KLi2Au3P2 (R-3m)

This crystal was modelled from KNa2Au3P2 (R-3m; itself a constructed crystal) by replacing Na by Li.

Structure relaxed by PBEsol in the program VASP. Relaxed separately: the machine-learned potential SevenNet-0+D3(BJ) and r2SCAN (GPAW).

Computing times, on virtual CPUs of a shared Intel Xeon server
Method | k-points | One run
PBEsol (VASP) | 5×5×5 | not given
r2SCAN (GPAW) | 5×5×5 | 3.2 min on 2 CPUs
OFR2 (VASP) | 5×5×5 | not given
SCAN0 (VASP) | 3×3×3 | not given
HSE06 (Quantum ESPRESSO) | 3×3×3 | not given
SevenNet-0+D3(BJ) | n/a | under 1 s on 1 CPU
One run is the wall time to compute the 8-atom cell from scratch, at fixed geometry with those k-points, plus any analysis of its bands, orbitals and charges, which differs between methods.

A machine-learned potential finds that this structure, once disturbed, distorts and gains at least 58 meV per atom. The formation energy's elemental references include orthorhombic P.

The crystal is trigonal (R-3m). Its primitive cell in extended XYZ format, in Å:
8
Lattice="2.8343 1.6364 5.9057 -2.8343 1.6364 5.9057 0 -3.2728 5.9057" pbc="T T T"
Li 0 0 7.313
Li 0 0 10.404
P 0 0 4.722
P 0 0 12.995
K 0 0 0
Au 0 -1.636 2.953
Au 1.417 0.818 2.953
Au -1.417 0.818 2.953

At 0 K, PBEsol finds it unstable against strain.

Property | PBEsol | SevenNet-0+D3(BJ) | r2SCAN
Band gap (eV) | 0.00 | n/a | 0.30
Formation energy (eV/atom) | −0.404 | −0.409 | −0.463
Volume per atom (Å³) | 20.54 | 20.22 | 21.64
Harmonic-mean electron mass (m_e) | n/a | n/a | 0.254
Harmonic-mean hole mass (m_e) | n/a | n/a | 0.19

It has no band gap in PBEsol.